Relaxed point defects in RbDyS2 (R-3m)

Each is one defect in a periodic cell, named by the atoms that it adds and removes. Nearby atoms may have rearranged, and its site needn't be the most stable one. Unless it was free, the lattice is the bulk crystal's, which may come from another functional.

S in place of one Dy atom (Dy11Rb12S25, charge -3), loosely relaxed in r2SCAN+rVV10:
48
Lattice="2.0177 8.1546 7.6096 8.071 -2.3299 7.6096 10.0887 -1.1649 -7.6096" pbc="T T T"
Dy 10.085 1.188 -3.814
S 14.084 -1.111 -2.379
S 12.082 2.326 -2.375
S 10.083 -1.136 -2.34
S 8.127 2.367 -2.328
Rb 3.977 0.014 -0.084
Rb 8.118 0.038 0.048
Rb 12.038 0.01 0.046
Rb 16.024 0.021 -0.008
Rb 10.139 3.639 -0.039
Rb 14.088 3.186 0.176
S 12.445 -2.364 2.094
S 6.017 1.229 2.244
S 10.108 1.399 2.238
S 16.201 -2.314 2.331
S 2.02 1.207 2.292
S 12.121 4.722 2.321
S 14.132 1.134 2.401
S 8.067 4.729 2.371
Dy 6.118 -1.097 3.728
Dy 14.044 -1.171 3.833
Dy 8.1 2.302 3.775
Dy 12.051 2.291 3.827
Dy 4.036 2.391 3.778
Dy 16.122 2.357 3.815
Dy 10.075 5.847 3.784
Dy 14.121 5.858 3.782
Dy 5.96 6.031 3.8
S 10.483 -2.423 4.677
S 6.032 3.538 5.189
S 18.175 3.546 5.192
S 7.849 0.136 5.32
S 10.09 3.543 5.302
S 14.15 3.582 5.274
S 8.099 6.997 5.318
S 12.361 0.195 5.395
S 3.768 6.324 5.607
Rb 8.139 -2.228 7.511
Rb 10.083 1.125 7.482
Rb 7.932 4.609 7.528
Rb 16.319 4.645 7.531
Rb 14.247 1.302 7.642
Rb 12.127 4.775 7.666
S 9.838 5.77 9.751
S 8.02 2.314 9.898
S 12.084 2.391 9.873
S 5.984 5.836 9.91
Dy 10.045 3.59 11.248

S in place of one Dy atom (Dy11Rb12S25, charge -5), relaxed in r2SCAN+rVV10:
48
Lattice="2.0177 8.1546 7.6096 8.071 -2.3299 7.6096 10.0887 -1.1649 -7.6096" pbc="T T T"
Dy 10.131 1.216 -3.815
S 14.133 -1.143 -2.381
S 12.135 2.307 -2.372
S 10.139 -1.148 -2.34
S 8.147 2.329 -2.298
Rb 4.128 -0.041 -0.009
Rb 6.201 3.577 0.044
Rb 10.2 3.609 -0.04
Rb 8.175 -0.043 0.068
Rb 12.063 -0.029 0.057
Rb 15.824 0.042 0.133
Rb 14.029 3.197 0.126
S 12.349 -2.381 2.235
S 10.17 1.4 2.239
S 16.216 -2.314 2.338
S 2.035 1.165 2.268
S 6.126 1.168 2.261
S 8.166 4.708 2.33
S 12.159 4.706 2.34
S 14.099 1.14 2.473
Dy 4.028 2.325 3.741
Dy 6.503 -1.172 3.758
Dy 8.134 2.289 3.794
Dy 16.198 2.363 3.812
Dy 14.199 5.82 3.79
Dy 6.057 5.899 3.798
Dy 10.139 5.854 3.787
Dy 14.054 -1.192 3.884
Dy 12.063 2.267 3.883
S 8.971 -1.793 4.182
S 5.989 3.462 5.01
S 18.16 3.495 5.265
S 10.125 3.573 5.304
S 14.16 3.557 5.319
S 8.158 6.967 5.315
S 12.306 0.104 5.442
S 4.344 6.436 5.645
S 7.741 0.561 5.658
Rb 8.312 -2.189 7.33
Rb 7.601 4.343 7.381
Rb 10.111 1.244 7.6
Rb 16.293 4.686 7.571
Rb 12.118 4.766 7.68
S 9.5 5.493 9.286
S 8.003 2.284 9.947
S 12.146 2.394 9.875
S 5.992 5.781 9.937
Dy 10.312 3.908 11.367

S in place of one Dy atom (Dy11Rb12S25, charge -2, atomic moments summing to 0.7 μB), loosely relaxed in r2SCAN+rVV10:
48
Lattice="2.0177 8.1546 7.6096 8.071 -2.3299 7.6096 10.0887 -1.1649 -7.6096" pbc="T T T"
Dy 10.075 1.166 -3.808
S 14.075 -1.121 -2.371
S 12.083 2.367 -2.375
S 10.087 -1.14 -2.332
S 8.107 2.353 -2.328
Rb 4.024 0.015 -0.039
Rb 12.033 0.029 0.032
Rb 16.015 0.025 -0.019
Rb 10.099 3.605 -0.025
Rb 8.121 0.006 0.073
Rb 14.086 3.327 0.088
S 12.376 -2.378 2.135
S 16.161 -2.315 2.336
S 2.012 1.199 2.297
S 6.025 1.211 2.279
S 10.091 1.369 2.253
S 12.118 4.712 2.31
S 14.104 1.158 2.361
S 8.071 4.717 2.373
Dy 14.089 -1.157 3.841
Dy 6.122 -1.121 3.765
Dy 8.106 2.271 3.798
Dy 12.028 2.305 3.789
Dy 4.032 2.379 3.78
Dy 16.096 2.352 3.803
Dy 10.1 5.833 3.796
Dy 6.062 5.946 3.801
Dy 14.119 5.851 3.788
S 10.746 -2.231 4.515
S 6.027 3.538 5.216
S 18.147 3.508 5.21
S 7.885 0.097 5.339
S 10.087 3.531 5.301
S 14.121 3.55 5.268
S 8.127 6.988 5.316
S 12.317 0.145 5.376
S 3.825 6.621 5.464
Rb 10.077 1.138 7.511
Rb 16.262 4.647 7.524
Rb 8.053 -2.234 7.57
Rb 14.219 1.267 7.648
Rb 7.964 4.615 7.557
Rb 12.103 4.745 7.656
S 9.891 5.744 9.823
S 7.984 2.284 9.886
S 12.097 2.385 9.902
S 5.991 5.835 9.921
Dy 9.972 3.524 11.228

S in place of one Dy atom (Dy11Rb12S25, charge -4, atomic moments summing to 0.7 μB), relaxed in r2SCAN+rVV10:
48
Lattice="2.0177 8.1546 7.6096 8.071 -2.3299 7.6096 10.0887 -1.1649 -7.6096" pbc="T T T"
Dy 10.129 1.208 -3.801
S 14.14 -1.143 -2.36
S 12.137 2.327 -2.359
S 10.137 -1.142 -2.318
S 8.147 2.337 -2.295
Rb 4.102 -0.008 -0.018
Rb 6.193 3.57 0.043
Rb 10.186 3.607 -0.017
Rb 8.173 -0.024 0.079
Rb 12.077 -0.019 0.078
Rb 15.918 0.058 0.105
Rb 14.072 3.263 0.104
S 12.348 -2.39 2.253
S 16.22 -2.312 2.347
S 2.036 1.171 2.29
S 6.111 1.17 2.285
S 10.159 1.397 2.252
S 12.165 4.712 2.344
S 8.145 4.7 2.36
S 14.117 1.158 2.45
S 8.95 -1.828 3.708
Dy 6.371 -1.169 3.766
Dy 4.035 2.326 3.762
Dy 8.146 2.282 3.806
Dy 16.193 2.355 3.826
Dy 10.139 5.848 3.8
Dy 14.186 5.832 3.807
Dy 6.05 5.908 3.807
Dy 14.061 -1.182 3.877
Dy 12.062 2.276 3.876
S 5.999 3.46 5.092
S 18.178 3.502 5.277
S 10.116 3.564 5.329
S 14.17 3.552 5.312
S 8.148 6.973 5.327
S 12.297 0.105 5.419
S 7.809 0.384 5.583
S 4.24 6.567 5.585
Rb 8.251 -2.228 7.412
Rb 7.667 4.417 7.399
Rb 10.121 1.215 7.591
Rb 16.288 4.68 7.592
Rb 12.142 4.754 7.69
S 9.532 5.501 9.358
S 12.143 2.371 9.893
S 8.053 2.306 9.962
S 6.029 5.812 9.963
Dy 10.249 3.766 11.375

Rb in place of one S atom (Dy12Rb13S23, charge +1), loosely relaxed in r2SCAN+rVV10:
48
Lattice="2.0177 8.1546 7.6096 8.071 -2.3299 7.6096 10.0887 -1.1649 -7.6096" pbc="T T T"
Dy 10.073 1.183 -3.924
S 8.097 2.291 -2.355
S 14.068 -1.225 -2.312
S 12.02 2.309 -2.305
Rb 10.077 -1.188 -0.791
Rb 3.972 -0.003 -0.031
Rb 10.059 3.508 -0.035
Rb 7.536 0.301 0.158
Rb 12.617 0.296 0.161
S 12.097 -2.327 2.241
S 10.085 1.156 2.24
S 16.122 -2.313 2.259
S 2.017 1.165 2.312
S 8.029 4.637 2.295
S 12.108 4.636 2.258
S 14.227 1.224 2.434
S 5.951 1.216 2.464
S 4.029 4.549 2.463
Dy 10.089 -1.164 3.722
Dy 10.077 5.82 3.653
Dy 14.122 5.805 3.695
Dy 6.058 -1.165 3.809
Dy 14.139 -1.174 3.785
Dy 8.073 2.341 3.81
Dy 12.106 2.347 3.781
Dy 16.192 2.355 3.844
Dy 6.062 5.822 3.81
Dy 3.967 2.296 3.91
S 8.098 0.004 5.229
S 12.105 0.002 5.232
S 10.117 3.543 5.239
S 4.048 7.011 5.228
S 8.123 6.989 5.239
S 6.073 3.506 5.291
S 14.103 3.534 5.252
S 18.194 3.516 5.274
Rb 8.09 -2.316 7.551
Rb 10.051 1.108 7.583
Rb 6.133 1.178 7.581
Rb 14.108 1.156 7.593
Rb 16.137 4.63 7.573
Rb 4.086 4.723 7.58
Rb 8.079 4.666 7.58
Rb 12.096 4.048 7.768
S 8.104 2.366 9.915
S 6.095 5.842 9.924
S 10.103 5.828 9.854
Dy 10.085 3.493 11.419

Rb in place of one S atom (Dy12Rb13S23, charge +3), loosely relaxed in r2SCAN+rVV10:
48
Lattice="2.0177 8.1546 7.6096 8.071 -2.3299 7.6096 10.0887 -1.1649 -7.6096" pbc="T T T"
Rb 10.095 -1.162 -7.586
S 8.174 -0.053 -5.149
Dy 10.106 1.531 -4.091
S 14 -1.233 -2.316
S 8.178 2.264 -2.335
S 11.983 2.259 -2.319
Rb 10.06 -1.169 -2.131
Rb 4.049 0.023 -0.019
Rb 16.107 -0.027 0.004
Rb 10.114 3.51 0.015
Rb 14.082 3.478 0.005
Rb 7.872 0.126 0.218
Rb 12.29 0.108 0.226
S 7.862 4.539 2.229
S 12.126 -2.346 2.36
S 1.929 1.115 2.443
S 5.978 1.151 2.433
S 10.084 1.191 2.36
S 14.186 1.2 2.424
S 12.112 4.774 2.463
Dy 9.747 5.626 3.498
Dy 14.448 5.659 3.524
Dy 14.149 -1.173 3.835
Dy 10.125 -1.143 3.827
Dy 12.112 2.354 3.836
Dy 6.129 -1.175 3.875
Dy 3.988 2.303 3.891
Dy 8.009 2.27 3.868
Dy 16.16 2.341 3.893
Dy 5.97 5.802 3.867
S 10.109 3.609 5.241
S 8.182 6.951 5.24
S 8.088 0.001 5.327
S 12.132 0.014 5.278
S 6.022 3.478 5.328
S 18.172 3.502 5.327
S 14.122 3.619 5.276
S 4.044 7.005 5.325
Rb 8.131 4.697 7.521
Rb 14.048 1.122 7.572
Rb 10.118 1.164 7.59
Rb 16.166 4.674 7.626
Rb 12.114 4.429 7.824
S 8.084 2.533 9.849
S 6.233 5.736 9.852
S 12.058 2.273 10.041
S 10.124 5.846 9.966
Dy 10.117 3.567 11.483

Rb in place of one S atom (Dy12Rb13S23, charge +2, atomic moments summing to 0.6 μB), relaxed in r2SCAN+rVV10:
48
Lattice="2.0177 8.1546 7.6096 8.071 -2.3299 7.6096 10.0887 -1.1649 -7.6096" pbc="T T T"
Dy 10.083 1.32 -4.052
S 13.986 -1.223 -2.317
S 8.141 2.243 -2.347
S 11.984 2.241 -2.315
Rb 10.064 -1.165 -1.251
Rb 4.042 0.001 -0.035
Rb 10.069 3.491 -0.025
Rb 7.66 0.24 0.244
Rb 12.492 0.222 0.243
S 12.104 -2.336 2.3
S 16.14 -2.324 2.275
S 2.017 1.165 2.301
S 10.08 1.166 2.298
S 7.977 4.604 2.266
S 12.11 4.653 2.275
S 14.222 1.219 2.449
S 5.964 1.199 2.474
S 4.022 4.571 2.47
Dy 9.955 5.747 3.533
Dy 14.249 5.745 3.566
Dy 6.071 -1.165 3.85
Dy 10.102 -1.157 3.777
Dy 14.145 -1.177 3.806
Dy 8.055 2.321 3.847
Dy 12.108 2.351 3.804
Dy 6.039 5.816 3.845
Dy 3.977 2.3 3.904
Dy 16.174 2.346 3.88
S 10.138 3.614 5.238
S 8.2 6.971 5.239
S 8.086 0.011 5.274
S 12.12 0.007 5.252
S 6.061 3.5 5.306
S 18.18 3.507 5.299
S 14.087 3.593 5.26
S 4.051 6.997 5.271
Rb 8.092 -2.319 7.568
Rb 14.086 1.144 7.59
Rb 6.061 1.177 7.584
Rb 10.095 1.169 7.575
Rb 16.126 4.646 7.584
Rb 4.05 4.66 7.584
Rb 8.096 4.677 7.564
Rb 12.111 4.198 7.846
S 8.088 2.428 9.886
S 6.142 5.794 9.893
S 10.097 5.83 9.917
Dy 10.095 3.51 11.456

Rb in place of one Dy atom (Dy11Rb13S24, charge -2), relaxed in r2SCAN+rVV10:
48
Lattice="2.0177 8.1546 7.6096 8.071 -2.3299 7.6096 10.0887 -1.1649 -7.6096" pbc="T T T"
Dy 10.091 1.157 -3.805
S 14.078 -1.156 -2.35
S 10.087 -1.167 -2.308
S 8.13 2.329 -2.319
S 12.095 2.279 -2.347
Rb 4.012 -0.004 -0.048
Rb 16.01 0.018 0.044
Rb 14.079 3.363 0.044
Rb 10.135 3.618 -0.045
Rb 8.095 -0.004 0.051
Rb 12.068 -0.027 0.055
Rb 6.198 3.573 0.052
S 12.383 -2.469 2.222
S 10.111 1.468 2.219
S 16.187 -2.346 2.347
S 2.021 1.163 2.311
S 6.036 1.171 2.29
S 12.117 4.7 2.345
S 14.117 1.157 2.369
S 8.102 4.671 2.377
Dy 6.068 -1.157 3.774
Rb 10.088 -1.168 3.806
Dy 14.117 -1.173 3.836
Dy 4.031 2.324 3.787
Dy 8.081 2.307 3.805
Dy 12.096 2.322 3.835
Dy 16.142 2.322 3.805
Dy 6.045 5.836 3.805
Dy 10.097 5.825 3.822
Dy 14.119 5.824 3.804
S 6.026 3.473 5.233
S 18.167 3.496 5.235
S 10.091 3.51 5.316
S 14.158 3.538 5.288
S 8.088 6.98 5.315
S 7.798 0.132 5.393
S 12.374 0.15 5.422
S 4.016 6.679 5.39
Rb 8.111 -2.31 7.556
Rb 10.078 1.14 7.56
Rb 7.93 4.574 7.556
Rb 16.277 4.632 7.565
Rb 12.12 4.678 7.659
S 9.823 5.666 9.798
S 8.041 2.28 9.931
S 12.106 2.308 9.9
S 6 5.815 9.935
Dy 10.103 3.494 11.384

Rb in place of one Dy atom (Dy11Rb13S24, charge -1, atomic moments summing to 0.6 μB), relaxed in r2SCAN+rVV10:
48
Lattice="2.0177 8.1546 7.6096 8.071 -2.3299 7.6096 10.0887 -1.1649 -7.6096" pbc="T T T"
Dy 10.1 1.147 -3.804
S 10.09 -1.169 -2.306
S 14.083 -1.153 -2.337
S 8.13 2.336 -2.322
S 12.099 2.28 -2.338
Rb 10.136 3.608 -0.052
Rb 4.021 -0.004 -0.036
Rb 8.088 -0.003 0.036
Rb 12.075 -0.024 0.044
Rb 16.021 0.014 0.054
Rb 14.079 3.374 0.052
Rb 6.181 3.564 0.051
S 12.378 -2.475 2.246
S 10.101 1.465 2.241
S 16.188 -2.349 2.339
S 2.016 1.161 2.303
S 6.044 1.173 2.301
S 12.117 4.704 2.341
S 14.113 1.154 2.374
S 8.111 4.681 2.354
Dy 6.02 -1.16 3.774
Rb 10.091 -1.168 3.804
Dy 14.157 -1.18 3.836
Dy 4.019 2.316 3.779
Dy 8.069 2.34 3.804
Dy 16.145 2.327 3.805
Dy 12.11 2.357 3.833
Dy 6.062 5.809 3.808
Dy 10.102 5.83 3.831
Dy 14.119 5.837 3.804
S 18.174 3.499 5.239
S 6.014 3.464 5.252
S 10.087 3.508 5.311
S 14.159 3.536 5.286
S 8.083 6.976 5.312
S 7.8 0.137 5.362
S 12.369 0.147 5.39
S 4.024 6.681 5.366
Rb 8.105 -2.313 7.565
Rb 10.081 1.148 7.572
Rb 7.944 4.582 7.558
Rb 16.265 4.639 7.555
Rb 12.116 4.67 7.647
S 9.829 5.671 9.829
S 8.036 2.28 9.931
S 12.113 2.311 9.911
S 5.995 5.81 9.928
Dy 10.084 3.459 11.387

Dy in place of one S atom (Dy13Rb12S23, charge +1, atomic moments summing to 1.4 μB), loosely relaxed in r2SCAN+rVV10:
48
Lattice="2.0177 8.1546 7.6096 8.071 -2.3299 7.6096 10.0887 -1.1649 -7.6096" pbc="T T T"
Dy 10.047 1.231 -4.484
S 8.25 2.147 -2.39
S 11.961 2.169 -2.371
S 14.061 -1.161 -2.305
Dy 10.124 0.29 -1.712
Rb 4.042 -0.047 -0.033
Rb 6.088 3.451 0.004
Rb 14.104 3.458 0.016
Rb 10.098 3.577 0.072
Rb 7.716 -0.085 0.283
Rb 12.46 -0.091 0.292
S 16.014 -2.369 2.107
S 2.09 1.111 2.213
S 10.089 1.129 2.283
S 8.065 4.651 2.34
S 12.104 -2.378 2.387
S 6.014 1.173 2.426
S 14.201 1.165 2.421
S 12.125 4.671 2.357
Dy 10.092 5.847 3.743
Dy 10.096 -1.185 3.821
Dy 14.149 -1.225 3.804
Dy 4.014 2.305 3.813
Dy 8.096 2.341 3.824
Dy 12.109 2.317 3.813
Dy 16.167 2.351 3.821
Dy 6.06 5.793 3.819
Dy 14.149 5.79 3.783
Dy 6.029 -1.176 3.878
S 10.114 3.527 5.249
S 8.085 0.004 5.286
S 12.149 -0.025 5.267
S 6.037 3.484 5.279
S 14.114 3.461 5.265
S 18.162 3.459 5.301
S 4.033 6.941 5.278
S 8.134 6.991 5.272
Rb 6.052 1.214 7.534
Rb 10.16 1.211 7.541
Rb 8.076 4.723 7.548
Rb 2.036 8.098 7.547
Rb 16.028 4.586 7.57
Rb 12.092 4.611 7.653
S 8.065 2.527 9.801
S 12.101 2.298 9.983
S 6.072 5.824 9.958
S 10.067 5.794 10.02
Dy 10.085 3.478 11.42

Dy in place of one S atom (Dy13Rb12S23, charge +3), loosely relaxed in r2SCAN+rVV10:
48
Lattice="2.0177 8.1546 7.6096 8.071 -2.3299 7.6096 10.0887 -1.1649 -7.6096" pbc="T T T"
Dy 10.057 1.096 -4.139
S 14.197 -1.223 -2.371
S 8.179 2.197 -2.217
S 11.974 2.185 -2.21
Dy 10.072 1.106 -0.863
Rb 3.939 0.004 -0.061
Rb 14.124 3.47 0.018
Rb 7.505 -0.35 0.132
Rb 12.688 -0.296 0.161
Rb 10.178 4.133 0.174
S 10.107 1.141 1.878
S 12.117 -2.428 2.333
S 16.088 -2.407 2.286
S 2.031 1.118 2.324
S 5.991 1.168 2.322
S 8.022 4.664 2.344
S 14.244 1.125 2.404
S 12.157 4.769 2.452
Dy 10.101 -1.243 3.714
Dy 8.025 2.315 3.728
Dy 12.177 2.341 3.743
Dy 14.069 -1.256 3.807
Dy 6.104 -1.176 3.78
Dy 4.051 2.27 3.798
Dy 16.193 2.358 3.797
Dy 5.963 5.752 3.803
Dy 9.981 5.768 3.802
Dy 14.257 5.779 3.78
S 8.157 0.009 5.147
S 12.08 -0.005 5.161
S 10.092 3.428 5.16
S 14.141 3.469 5.237
S 18.179 3.523 5.227
S 7.995 6.911 5.234
S 6.041 3.425 5.251
S 3.993 6.968 5.252
Rb 8.127 -2.251 7.539
Rb 6.171 1.127 7.535
Rb 10.148 1.165 7.53
Rb 14.065 1.148 7.601
Rb 8.055 4.522 7.555
Rb 16.096 4.598 7.56
Rb 12.091 4.651 7.553
S 8.083 2.298 9.935
S 10.094 5.72 9.929
S 6.087 5.807 9.913
S 12.033 2.258 9.97
Dy 10.082 3.492 11.4

Dy in place of one S atom (Dy13Rb12S23, charge +5), loosely relaxed in r2SCAN+rVV10:
48
Lattice="2.0177 8.1546 7.6096 8.071 -2.3299 7.6096 10.0887 -1.1649 -7.6096" pbc="T T T"
S 8.371 -0.129 -4.988
Dy 10.431 1.637 -4.313
Dy 8.664 -0.24 -2.48
S 8.221 2.194 -2.365
S 14.047 -1.215 -2.28
S 11.985 2.244 -2.34
Rb 4.107 0.01 -0.01
Rb 16.151 -0.028 0.002
Rb 10.149 3.461 -0.002
Rb 14.122 3.474 -0.01
Rb 12.187 0.033 0.115
Rb 7.919 0.145 0.507
S 7.851 4.454 2.188
S 2.074 1.119 2.338
S 12.152 -2.386 2.352
S 10.124 1.188 2.41
S 14.213 1.18 2.357
S 12.173 4.695 2.387
S 5.987 1.146 2.491
Dy 9.841 5.354 3.372
Dy 13.968 -1.06 3.7
Dy 14.373 5.721 3.651
Dy 12.163 2.343 3.827
Dy 16.193 2.422 3.807
Dy 5.931 5.727 3.778
Dy 6.104 -1.183 3.935
Dy 10.105 -1.162 3.852
Dy 8.021 2.225 3.921
Dy 4.051 2.301 3.918
S 10.129 3.586 5.248
S 8.363 7 5.232
S 12.163 -0.01 5.256
S 6.068 3.511 5.329
S 18.173 3.453 5.333
S 14.171 3.55 5.266
S 4.119 6.984 5.31
S 8.112 -0.034 5.363
Rb 10.188 1.201 7.532
Rb 8.117 4.79 7.526
Rb 14.024 1.093 7.568
Rb 16.194 4.642 7.621
Rb 2.086 8.109 7.604
Rb 12.133 4.54 7.717
S 8.137 2.651 9.765
S 6.17 5.807 9.908
S 12.053 2.278 10.012
S 10.129 5.85 9.996
Dy 10.156 3.619 11.485

Dy in place of one S atom (Dy13Rb12S23, charge -1, atomic moments summing to 1.6 μB), relaxed in r2SCAN+rVV10:
48
Lattice="2.0177 8.1546 7.6096 8.071 -2.3299 7.6096 10.0887 -1.1649 -7.6096" pbc="T T T"
Dy 10.089 1.194 -4.405
S 8.226 2.182 -2.363
S 11.95 2.178 -2.355
S 14.122 -1.18 -2.313
Dy 10.071 0.257 -1.684
Rb 4.056 -0.044 -0.047
Rb 6.079 3.448 -0.004
Rb 14.1 3.473 0.016
Rb 10.102 3.576 0.073
Rb 7.705 -0.097 0.276
Rb 12.463 -0.102 0.258
S 16.019 -2.356 2.133
S 2.129 1.125 2.155
S 10.087 1.134 2.259
S 8.068 4.658 2.335
S 12.107 -2.376 2.357
S 5.998 1.173 2.418
S 14.183 1.172 2.391
S 12.115 4.673 2.357
Dy 10.093 -1.187 3.798
Dy 14.173 -1.208 3.802
Dy 3.99 2.3 3.83
Dy 8.086 2.34 3.808
Dy 12.118 2.327 3.799
Dy 16.165 2.332 3.811
Dy 6.06 5.795 3.811
Dy 10.145 5.894 3.805
Dy 14.1 5.865 3.818
Dy 6.036 -1.199 3.853
S 10.109 3.51 5.236
S 8.099 0.001 5.285
S 12.138 -0.022 5.254
S 6.05 3.485 5.3
S 14.12 3.474 5.272
S 18.155 3.456 5.304
S 4.033 6.956 5.29
S 8.094 6.984 5.264
Rb 10.151 1.205 7.543
Rb 6.08 1.195 7.557
Rb 16.057 4.594 7.577
Rb 8.088 4.716 7.558
Rb 2.021 8.11 7.561
Rb 12.086 4.582 7.654
S 8.078 2.508 9.794
S 6.05 5.842 9.939
S 12.091 2.287 9.986
S 10.074 5.773 10.007
Dy 10.071 3.455 11.428

Dy in place of one S atom (Dy13Rb12S23, charge -3), loosely relaxed in r2SCAN+rVV10:
48
Lattice="2.0177 8.1546 7.6096 8.071 -2.3299 7.6096 10.0887 -1.1649 -7.6096" pbc="T T T"
Dy 10.105 1.018 -3.825
S 8.055 2.364 -2.372
S 14.158 -1.164 -2.318
S 12.127 2.354 -2.318
Dy 10.105 -1.156 -1.91
Rb 10.067 3.434 -0.054
Rb 4.048 -0.014 -0.037
Rb 7.872 0.122 0.087
Rb 12.331 0.123 0.106
S 16.072 -2.303 2.18
S 2.084 1.202 2.174
S 12.096 4.584 2.179
S 12.101 -2.338 2.305
S 10.082 1.157 2.305
S 14.169 1.19 2.334
S 8.056 4.65 2.259
S 6.017 1.177 2.351
Dy 10.153 5.862 3.704
Dy 6.01 -1.167 3.79
Dy 10.091 -1.165 3.779
Dy 14.187 -1.187 3.779
Dy 3.963 2.286 3.818
Dy 16.151 2.331 3.794
Dy 8.086 2.357 3.79
Dy 12.12 2.391 3.778
Dy 6.085 5.824 3.792
Dy 14.016 5.908 3.777
S 12.116 0.005 5.246
S 14.144 3.465 5.235
S 8.081 0.002 5.257
S 6.071 3.503 5.272
S 10.084 3.485 5.251
S 18.161 3.493 5.28
S 4.042 6.996 5.26
S 8.062 6.986 5.254
Rb 14.093 1.146 7.582
Rb 6.096 1.195 7.589
Rb 10.083 1.178 7.572
Rb 4.086 4.681 7.59
Rb 8.124 4.687 7.578
Rb 16.084 4.663 7.555
Rb 12.119 4.421 7.697
S 8.092 2.315 9.904
S 6.054 5.846 9.9
S 10.094 5.821 9.931
S 12.1 2.291 9.962
Dy 10.069 3.454 11.405
Rb 10.081 5.821 15.208

Dy in place of one S atom (Dy13Rb12S23, charge +2, atomic moments summing to 0.7 μB), loosely relaxed in r2SCAN+rVV10:
48
Lattice="2.0177 8.1546 7.6096 8.071 -2.3299 7.6096 10.0887 -1.1649 -7.6096" pbc="T T T"
Dy 10.066 1.306 -4.561
S 8.262 2.136 -2.397
S 11.929 2.154 -2.372
S 14.012 -1.168 -2.304
Dy 10.106 0.35 -1.743
Rb 4.045 -0.047 -0.033
Rb 14.103 3.446 0.013
Rb 6.075 3.456 0.008
Rb 10.09 3.582 0.073
Rb 7.711 -0.062 0.302
Rb 12.474 -0.075 0.32
S 16.065 -2.393 2.177
S 2.073 1.109 2.229
S 10.092 1.127 2.295
S 8.048 4.622 2.338
S 12.106 -2.383 2.384
S 6 1.167 2.435
S 14.224 1.156 2.437
S 12.121 4.65 2.353
Dy 10.046 5.761 3.707
Dy 14.162 5.759 3.741
Dy 10.098 -1.181 3.833
Dy 14.129 -1.23 3.806
Dy 4.018 2.302 3.815
Dy 8.083 2.313 3.837
Dy 12.116 2.304 3.818
Dy 16.168 2.377 3.824
Dy 6.045 5.786 3.826
Dy 6.032 -1.168 3.89
S 10.115 3.516 5.249
S 8.082 -0.006 5.305
S 12.157 -0.034 5.269
S 6.028 3.48 5.282
S 14.121 3.48 5.27
S 18.164 3.46 5.301
S 4.039 6.938 5.285
S 8.174 6.986 5.26
Rb 6.035 1.203 7.528
Rb 10.179 1.209 7.53
Rb 8.075 4.739 7.531
Rb 2.041 8.078 7.55
Rb 12.093 4.633 7.648
Rb 16.064 4.594 7.584
S 8.082 2.572 9.785
S 12.091 2.299 9.987
S 6.077 5.822 9.954
S 10.069 5.813 10.019
Dy 10.095 3.519 11.412

Dy in place of one S atom (Dy13Rb12S23, charge +4, atomic moments summing to 0.5 μB), relaxed in r2SCAN+rVV10:
48
Lattice="2.0177 8.1546 7.6096 8.071 -2.3299 7.6096 10.0887 -1.1649 -7.6096" pbc="T T T"
S 8.337 -0.131 -4.997
Dy 10.442 1.582 -4.206
Dy 8.55 -0.25 -2.455
S 8.215 2.236 -2.36
S 14.079 -1.177 -2.282
S 12.086 2.339 -2.35
Rb 4.101 -0.008 0.005
Rb 12.118 0.024 0.033
Rb 16.161 -0.033 0.005
Rb 10.165 3.445 -0.025
Rb 7.954 0.134 0.521
S 7.912 4.469 2.198
S 12.142 -2.375 2.331
S 2.097 1.141 2.33
S 14.202 1.165 2.341
S 12.185 4.635 2.341
S 10.132 1.185 2.415
S 5.997 1.158 2.464
Dy 9.913 5.341 3.414
Dy 13.963 -1.074 3.68
Dy 10.099 -1.167 3.84
Dy 12.17 2.32 3.826
Dy 16.172 2.436 3.806
Dy 5.967 5.747 3.77
Dy 14.27 5.773 3.755
Dy 6.074 -1.17 3.918
Dy 8.028 2.214 3.915
Dy 4.078 2.331 3.892
S 8.249 6.95 5.229
S 12.164 -0.028 5.259
S 6.091 3.516 5.319
S 10.115 3.518 5.251
S 14.166 3.517 5.282
S 18.179 3.463 5.308
S 4.127 6.991 5.3
S 8.111 -0.045 5.357
Rb 14.046 1.108 7.573
Rb 10.188 1.19 7.555
Rb 4.079 4.643 7.605
Rb 12.128 4.627 7.643
Rb 16.197 4.652 7.617
Rb 8.108 4.761 7.57
Rb 2.095 8.104 7.611
S 8.134 2.584 9.803
S 12.092 2.311 9.974
S 6.106 5.844 9.957
S 10.11 5.851 9.996
Dy 10.179 3.609 11.464

Dy in place of one S atom (Dy13Rb12S23, charge -2, atomic moments summing to 0.8 μB), relaxed in r2SCAN+rVV10:
48
Lattice="2.0177 8.1546 7.6096 8.071 -2.3299 7.6096 10.0887 -1.1649 -7.6096" pbc="T T T"
Dy 10.087 1.114 -3.848
S 8.049 2.338 -2.366
S 14.181 -1.159 -2.334
S 12.139 2.366 -2.337
Dy 9.931 -1.244 -1.716
Rb 10.083 3.434 -0.062
Rb 4.02 -0.006 -0.03
Rb 12.334 0.119 0.061
Rb 7.793 0.195 0.133
S 16.094 -2.293 2.207
S 8.025 4.631 2.229
S 12.115 4.598 2.208
S 12.098 -2.336 2.283
S 2.068 1.191 2.275
S 10.083 1.155 2.28
S 14.164 1.187 2.32
S 6.012 1.192 2.366
Dy 10.118 5.84 3.662
Dy 6.03 -1.165 3.795
Dy 10.093 -1.164 3.754
Dy 14.158 -1.175 3.765
Dy 4.009 2.311 3.837
Dy 16.156 2.334 3.783
Dy 8.1 2.366 3.782
Dy 12.117 2.361 3.764
Dy 6.101 5.829 3.784
Dy 14.084 5.844 3.764
S 8.092 0.002 5.245
S 12.109 -0.001 5.238
S 10.104 3.481 5.242
S 14.12 3.467 5.244
S 4.048 7.004 5.246
S 8.069 7.005 5.246
S 6.096 3.517 5.275
S 18.164 3.495 5.274
Rb 16.086 4.677 7.548
Rb 8.077 -2.328 7.586
Rb 14.095 1.146 7.566
Rb 6.106 1.199 7.579
Rb 10.078 1.152 7.579
Rb 4.091 4.685 7.58
Rb 8.131 4.691 7.56
Rb 12.136 4.321 7.735
S 8.094 2.36 9.891
S 6.092 5.826 9.89
S 10.101 5.826 9.9
S 12.112 2.28 9.978
Dy 10.08 3.47 11.409
